Relaxed point defects in Ti6N (P-31m)

Each is one defect in a periodic cell, named by the atoms that it adds and removes. Nearby atoms may have rearranged, and its site needn't be the most stable one. Unless it was free, the lattice is the bulk crystal's, which may come from another functional.

One interstitial H atom (HN2Ti12), relaxed in r2SCAN with the lattice free:
15
Lattice="0 0 -9.5002 2.5632 4.4396 -9.5002 5.1264 0 9.5002" pbc="T T T"
Ti 1.77 3.029 -13.034
Ti 0.871 1.473 -10.722
Ti 3.459 3.029 -10.722
Ti 1.775 3.008 -8.274
Ti 0.892 1.478 -5.982
Ti 3.454 3.008 -5.982
N 0.051 0.024 -4.755
Ti 1.716 0.009 -3.534
Ti 4.358 1.473 -3.534
H 2.614 1.504 -2.378
Ti 3.513 0.009 -1.222
N 0.051 0.024 -0.001
Ti 1.731 0.024 1.226
Ti 4.337 1.478 1.226
Ti 3.498 0.024 3.518

One interstitial B atom (BN12Ti72), relaxed in r2SCAN with the lattice free:
85
Lattice="5.1234 -8.8739 -4.7696 -10.2467 0 -4.7696 5.1234 8.8739 -4.7696" pbc="T T T"
Ti -0.839 -1.456 -13.059
Ti 1.685 -0.006 -13.061
Ti -0.816 1.448 -13.071
Ti -1.728 -2.991 -10.754
Ti 0.841 -1.449 -10.77
Ti -1.672 -0.006 -10.754
Ti 3.455 -0.01 -10.771
Ti 0.845 1.443 -10.768
Ti -1.725 2.976 -10.769
N -2.562 -4.448 -9.538
N 2.551 -4.434 -9.538
N 0.007 0 -9.538
N 5.12 0.032 -9.515
N -2.562 4.421 -9.538
N -5.091 8.856 -9.515
Ti 1.686 5.847 -8.395
Ti -0.829 -7.429 -8.305
Ti -3.392 -5.895 -8.309
Ti 1.717 -5.885 -8.305
Ti -6.004 -4.436 -8.308
Ti -0.889 -4.446 -8.307
Ti 4.222 -4.43 -8.306
Ti -3.395 -2.991 -8.323
Ti 1.718 -2.987 -8.308
Ti 6.847 -2.988 -8.289
Ti -0.838 -1.45 -8.323
Ti -5.965 -1.449 -8.307
Ti 4.274 -1.436 -8.301
Ti -3.451 -0.006 -8.323
Ti 1.675 0.005 -8.309
Ti 6.801 -0.004 -8.289
Ti -5.968 1.443 -8.309
Ti -0.831 1.448 -8.307
Ti 4.283 1.457 -8.292
Ti -3.398 2.976 -8.308
Ti 1.722 2.991 -8.305
Ti 6.864 2.991 -8.306
Ti -6.02 4.414 -8.301
Ti -0.888 4.424 -8.305
Ti 4.253 4.4 -8.333
Ti -3.401 5.866 -8.306
Ti -0.874 7.422 -8.333
B 2.562 7.392 -7.154
Ti 0.817 -7.396 -5.975
Ti -1.717 -5.899 -6.016
Ti 3.407 -5.885 -6.003
Ti -4.227 -4.46 -6.006
Ti 0.902 -4.43 -6.002
Ti 6.012 -4.446 -6
Ti -6.846 -3.008 -6.002
Ti -1.723 -2.988 -6.018
Ti 3.406 -2.987 -6
Ti -4.284 -1.456 -6.018
Ti 5.962 -1.45 -5.985
Ti 0.85 -1.436 -6.006
Ti -6.808 -0.006 -6.016
Ti -1.677 -0.004 -6.018
Ti 3.449 0.005 -5.999
Ti -4.308 1.448 -6.006
Ti 5.955 1.448 -6
Ti 0.841 1.457 -6.016
Ti -6.855 2.979 -5.999
Ti -1.741 2.991 -6.002
Ti 3.402 2.991 -6.002
Ti -4.243 4.438 -6
Ti 0.87 4.4 -5.975
Ti 6.012 4.424 -6.003
Ti -1.733 5.888 -6.003
Ti 3.437 5.847 -5.912
Ti 0.787 7.405 -5.912
N -2.533 -4.461 -4.793
N 2.573 -4.434 -4.769
N -5.156 -0.018 -4.793
N 0.004 0.032 -4.793
N 5.117 0 -4.769
N 2.533 4.413 -4.745
Ti -0.787 -1.469 -3.625
Ti -3.461 0.048 -3.625
Ti -0.817 1.478 -3.563
Ti 1.733 -2.986 -3.535
Ti 1.669 -0.01 -3.536
Ti 1.717 2.975 -3.522
Ti 0.875 -1.452 -1.205
Ti 0.829 1.445 -1.232
Ti -1.662 0.048 -1.143

One interstitial S atom (N12STi72), relaxed in r2SCAN with the lattice free:
85
Lattice="5.1334 -8.8913 -4.7785 -10.2668 0 -4.7785 5.1334 8.8913 -4.7785" pbc="T T T"
N 0.06 0.02 -14.286
Ti -0.824 -1.451 -13.091
Ti 1.695 -0.002 -13.069
Ti -0.803 1.478 -13.067
Ti -1.733 -2.994 -10.766
Ti 0.834 -1.458 -10.779
Ti -1.677 -0.009 -10.766
Ti 3.434 -0.005 -10.777
Ti 0.845 1.433 -10.786
Ti -1.737 2.986 -10.781
N 2.576 4.379 -9.591
N -2.567 -4.449 -9.549
N 2.566 -4.449 -9.549
N -5.133 -0.004 -9.549
N 0 -0.004 -9.549
N 5.084 0.036 -9.507
N -2.567 4.441 -9.549
Ti 1.639 5.806 -8.497
Ti -0.848 -7.423 -8.322
Ti -3.388 -5.899 -8.312
Ti 1.713 -5.887 -8.312
Ti -6.024 -4.439 -8.318
Ti -0.89 -4.444 -8.319
Ti 4.242 -4.436 -8.324
Ti -3.4 -2.994 -8.332
Ti 1.72 -3.003 -8.318
Ti 6.858 -3.011 -8.312
Ti -5.967 -1.458 -8.319
Ti -0.843 -1.453 -8.332
Ti 4.252 -1.439 -8.288
Ti -3.456 -0.009 -8.332
Ti 1.666 0.01 -8.312
Ti 6.8 0.007 -8.312
Ti -5.978 1.433 -8.312
Ti -0.843 1.446 -8.319
Ti 4.285 1.463 -8.29
Ti -3.396 2.986 -8.318
Ti 1.716 2.971 -8.322
Ti 6.874 2.985 -8.324
Ti -6.016 4.397 -8.288
Ti -0.894 4.421 -8.312
Ti 4.236 4.397 -8.343
Ti -3.416 5.886 -8.324
Ti -0.873 7.465 -8.343
S 2.567 7.406 -7.16
Ti 0.796 -7.427 -5.976
Ti -1.72 -5.917 -6.03
Ti 3.421 -5.887 -6.008
Ti -4.251 -4.495 -6.032
Ti 0.892 -4.436 -5.996
Ti 6.023 -4.444 -6
Ti -6.851 -3.005 -5.996
Ti -1.725 -3.011 -6.008
Ti 3.413 -3.003 -6.002
Ti -4.309 -1.451 -6.008
Ti 5.977 -1.453 -5.988
Ti 0.882 -1.439 -6.032
Ti -6.828 -0.002 -6.03
Ti -1.666 0.007 -6.008
Ti 3.467 0.01 -6.008
Ti 5.976 1.446 -6
Ti -4.33 1.478 -6.032
Ti 0.848 1.463 -6.03
Ti -6.878 2.993 -6.008
Ti -1.741 2.985 -5.996
Ti 3.418 2.971 -5.998
Ti 0.898 4.397 -5.976
Ti 6.028 4.421 -6.008
Ti -4.242 4.452 -6.002
Ti -1.748 5.901 -6.008
Ti 3.494 5.806 -5.823
Ti 0.717 7.403 -5.823
N 2.568 -4.449 -4.771
N -5.193 0.02 -4.812
N 0.05 0.036 -4.812
N 2.557 4.379 -4.729
Ti -0.717 -1.489 -3.718
Ti -3.488 0.118 -3.718
Ti -0.795 1.464 -3.565
Ti 1.749 -2.99 -3.533
Ti 1.699 -0.005 -3.543
Ti 1.721 2.974 -3.511
Ti 0.874 -1.426 -1.198
Ti 0.849 1.469 -1.22
Ti -1.645 0.118 -1.044

One interstitial O atom (N12OTi72), relaxed in r2SCAN with the lattice free:
85
Lattice="5.1177 -8.8641 -4.7547 -10.2353 0 -4.7547 5.1177 8.8641 -4.7547" pbc="T T T"
Ti -0.834 -1.454 -13.039
Ti 1.673 -0.002 -13.023
Ti -0.834 1.45 -13.024
Ti -1.725 -2.985 -10.727
Ti 0.837 -1.453 -10.729
Ti -1.673 -0.007 -10.727
Ti 3.44 0.004 -10.733
Ti 0.84 1.441 -10.732
Ti -1.726 2.981 -10.727
N -5.105 -8.856 -9.497
N -2.559 -4.435 -9.502
N -5.117 -0.004 -9.502
N 0 -0.004 -9.502
N 5.102 0.002 -9.497
N -2.559 4.435 -9.502
N 2.555 4.412 -9.506
Ti -0.845 -7.418 -8.27
Ti -3.39 -5.884 -8.271
Ti 1.722 -5.884 -8.277
Ti -6.007 -4.433 -8.277
Ti -0.885 -4.435 -8.274
Ti 4.232 -4.435 -8.27
Ti -3.392 -2.985 -8.276
Ti 1.722 -2.991 -8.277
Ti 6.837 -2.987 -8.284
Ti -5.954 -1.453 -8.274
Ti -0.84 -1.451 -8.276
Ti 4.276 -1.452 -8.27
Ti -3.444 -0.007 -8.276
Ti 1.671 0.001 -8.271
Ti 6.792 -0.001 -8.284
Ti -5.957 1.441 -8.271
Ti -0.837 1.446 -8.274
Ti 4.28 1.444 -8.268
Ti -3.391 2.981 -8.277
Ti 1.726 2.971 -8.27
Ti 6.84 2.98 -8.27
Ti -6.001 4.424 -8.27
Ti -0.886 4.428 -8.277
Ti 4.237 4.415 -8.282
Ti -3.395 5.877 -8.27
Ti 1.761 5.883 -8.31
Ti -0.851 7.415 -8.282
O 2.559 7.383 -7.124
Ti 0.827 -7.408 -5.966
Ti -1.724 -5.885 -5.98
Ti 3.396 -5.884 -5.971
Ti -4.234 -4.44 -5.979
Ti 0.886 -4.435 -5.979
Ti 6.003 -4.435 -5.974
Ti -6.84 -2.987 -5.979
Ti -1.719 -2.987 -5.964
Ti 3.396 -2.991 -5.972
Ti -4.283 -1.454 -5.964
Ti 0.842 -1.452 -5.979
Ti 5.958 -1.451 -5.973
Ti -6.79 -0.002 -5.98
Ti -1.674 -0.001 -5.964
Ti 3.447 0.001 -5.978
Ti 0.838 1.444 -5.98
Ti 5.955 1.446 -5.974
Ti -4.284 1.45 -5.979
Ti -6.845 2.98 -5.978
Ti -1.723 2.98 -5.979
Ti 3.392 2.971 -5.978
Ti -4.228 4.431 -5.972
Ti 0.881 4.415 -5.966
Ti 6.004 4.428 -5.971
Ti -1.723 5.878 -5.971
Ti 3.357 5.883 -5.939
Ti 0.86 7.442 -5.939
N -5.13 0.008 -4.751
N 0.016 0.002 -4.751
N 2.553 -4.439 -4.747
N -2.553 4.425 -4.747
N 2.563 4.412 -4.743
Ti -0.86 -1.422 -3.555
Ti -3.459 -0.039 -3.555
Ti 1.723 -2.986 -3.523
Ti 1.678 0.004 -3.516
Ti -0.827 1.457 -3.528
Ti 1.724 2.98 -3.514
Ti 0.851 -1.449 -1.212
Ti -1.658 -0.039 -1.184
Ti 0.846 1.446 -1.224

One interstitial C atom (CN12Ti72), relaxed in r2SCAN with the lattice free:
85
Lattice="5.1187 -8.8658 -4.7668 -10.2373 0 -4.7668 5.1186 8.8658 -4.7668" pbc="T T T"
Ti -0.835 -1.455 -13.063
Ti 1.68 -0.006 -13.055
Ti -0.821 1.446 -13.067
Ti -1.725 -2.989 -10.756
Ti 0.842 -1.45 -10.761
Ti -1.671 -0.005 -10.756
Ti 3.456 -0.004 -10.771
Ti 0.842 1.442 -10.765
Ti -1.725 2.975 -10.762
N -2.559 -4.441 -9.533
N 2.556 -4.434 -9.533
N 0.004 -0.001 -9.533
N 5.111 0.018 -9.517
N -2.559 4.425 -9.533
N -5.096 8.859 -9.517
Ti 1.744 5.883 -8.353
Ti -0.831 -7.429 -8.295
Ti -3.39 -5.888 -8.3
Ti 1.719 -5.88 -8.303
Ti -6.001 -4.431 -8.303
Ti -0.886 -4.442 -8.304
Ti 4.222 -4.43 -8.296
Ti -3.393 -2.989 -8.31
Ti 1.717 -2.987 -8.303
Ti 6.839 -2.987 -8.296
Ti -5.96 -1.45 -8.304
Ti -0.836 -1.45 -8.31
Ti 4.274 -1.439 -8.3
Ti -3.448 -0.005 -8.31
Ti 1.673 0.002 -8.3
Ti 6.793 -0.001 -8.296
Ti -5.96 1.442 -8.3
Ti -0.832 1.449 -8.304
Ti 4.281 1.453 -8.288
Ti -3.393 2.975 -8.303
Ti 1.728 2.99 -8.295
Ti 6.852 2.987 -8.296
Ti -6.012 4.416 -8.3
Ti -0.888 4.423 -8.303
Ti 4.255 4.401 -8.333
Ti -3.396 5.866 -8.296
Ti -0.873 7.408 -8.333
C 2.559 7.385 -7.149
Ti 0.823 -7.386 -5.966
Ti -1.717 -5.89 -6.011
Ti 3.4 -5.88 -5.996
Ti -4.225 -4.45 -5.999
Ti 0.897 -4.43 -6.003
Ti 6.005 -4.442 -5.995
Ti -6.841 -3 -6.003
Ti -1.72 -2.987 -6.002
Ti 3.402 -2.987 -5.996
Ti -4.283 -1.455 -6.002
Ti 0.845 -1.439 -5.999
Ti 5.955 -1.45 -5.989
Ti -6.799 -0.006 -6.011
Ti -1.674 -0.001 -6.002
Ti 3.446 0.002 -5.998
Ti -4.297 1.446 -5.999
Ti 5.951 1.449 -5.995
Ti 0.838 1.453 -6.011
Ti -6.847 2.978 -5.998
Ti -1.733 2.987 -6.003
Ti 3.391 2.99 -6.004
Ti -4.236 4.434 -5.996
Ti 0.864 4.401 -5.966
Ti 6.007 4.423 -5.996
Ti -1.729 5.879 -5.996
Ti 3.375 5.883 -5.946
Ti 0.851 7.429 -5.946
N -2.544 -4.454 -4.782
N 2.563 -4.434 -4.766
N -5.141 -0.007 -4.782
N 0.008 0.018 -4.782
N 5.115 -0.001 -4.766
N 2.545 4.411 -4.75
Ti -0.851 -1.437 -3.586
Ti -3.452 -0.024 -3.586
Ti -0.823 1.48 -3.566
Ti 1.729 -2.986 -3.536
Ti 1.663 -0.004 -3.528
Ti 1.717 2.975 -3.522
Ti 0.873 -1.458 -1.199
Ti -1.666 -0.024 -1.179
Ti 0.831 1.436 -1.237

One interstitial F atom (FN12Ti72), relaxed in r2SCAN with the lattice free:
85
Lattice="5.1204 -8.8687 -4.7552 -10.2407 0 -4.7552 5.1204 8.8687 -4.7552" pbc="T T T"
Ti -0.852 -1.402 -12.996
Ti 1.69 0.028 -13.03
Ti -0.834 1.447 -13.04
Ti -1.722 -2.986 -10.755
Ti 0.848 -1.437 -10.755
Ti -1.667 0.01 -10.732
Ti 3.463 0.004 -10.744
Ti 0.844 1.457 -10.743
Ti -1.72 2.984 -10.749
N -2.548 -4.427 -9.514
N -5.11 0.009 -9.517
N 0.014 -0.002 -9.514
N 5.136 -0.001 -9.517
N -2.559 4.442 -9.517
F -5.11 5.915 -9.517
Ti -0.826 -7.418 -8.29
Ti -3.387 -5.876 -8.287
Ti 1.73 -5.887 -8.29
Ti -5.993 -4.437 -8.29
Ti -0.878 -4.433 -8.282
Ti 4.239 -4.435 -8.287
Ti -3.39 -2.977 -8.29
Ti 1.735 -2.983 -8.282
Ti 6.829 -2.99 -8.275
Ti -5.942 -1.443 -8.289
Ti -0.827 -1.445 -8.282
Ti 4.294 -1.446 -8.29
Ti -3.438 0.002 -8.29
Ti 1.69 0.002 -8.29
Ti 6.81 -0.003 -8.284
Ti -0.822 1.449 -8.287
Ti 4.295 1.445 -8.289
Ti -5.945 1.459 -8.284
Ti -3.368 2.969 -8.275
Ti 1.727 2.987 -8.29
Ti 6.859 2.98 -8.301
Ti -0.877 4.445 -8.284
Ti 4.236 4.431 -8.278
Ti 1.725 5.885 -8.301
Ti -0.834 7.419 -8.284
Ti -6.023 4.392 -8.241
Ti -3.335 5.886 -8.241
Ti 0.846 -7.418 -5.988
Ti -1.71 -5.887 -5.988
Ti 3.407 -5.876 -5.991
Ti -4.219 -4.435 -5.991
Ti 0.898 -4.433 -5.996
Ti 6.014 -4.437 -5.988
Ti -6.808 -2.99 -6.003
Ti -1.715 -2.983 -5.996
Ti 3.41 -2.977 -5.988
Ti -4.274 -1.446 -5.988
Ti 0.848 -1.445 -5.996
Ti 5.962 -1.443 -5.989
Ti -6.789 -0.003 -5.995
Ti -1.67 0.002 -5.988
Ti 3.458 0.002 -5.988
Ti -4.275 1.445 -5.989
Ti 0.842 1.449 -5.991
Ti 5.966 1.459 -5.995
Ti -6.838 2.98 -5.977
Ti -1.707 2.987 -5.988
Ti 3.388 2.969 -6.003
Ti -4.216 4.431 -6
Ti 0.897 4.445 -5.994
Ti 6.043 4.392 -6.038
Ti -1.705 5.885 -5.977
Ti 3.356 5.886 -6.038
Ti 0.854 7.419 -5.995
N -2.545 -4.433 -4.764
N 2.569 -4.427 -4.764
N -10.231 -0.008 -4.761
N -5.116 -0.001 -4.761
N 0.007 -0.002 -4.764
N -2.555 4.436 -4.759
N 2.58 4.442 -4.761
Ti 1.743 -2.986 -3.523
Ti -0.828 -1.437 -3.523
Ti -3.443 0.004 -3.534
Ti 1.688 0.01 -3.546
Ti -0.824 1.457 -3.535
Ti 1.741 2.983 -3.529
Ti 0.873 -1.402 -1.282
Ti -1.67 0.028 -1.248
Ti 0.854 1.447 -1.238
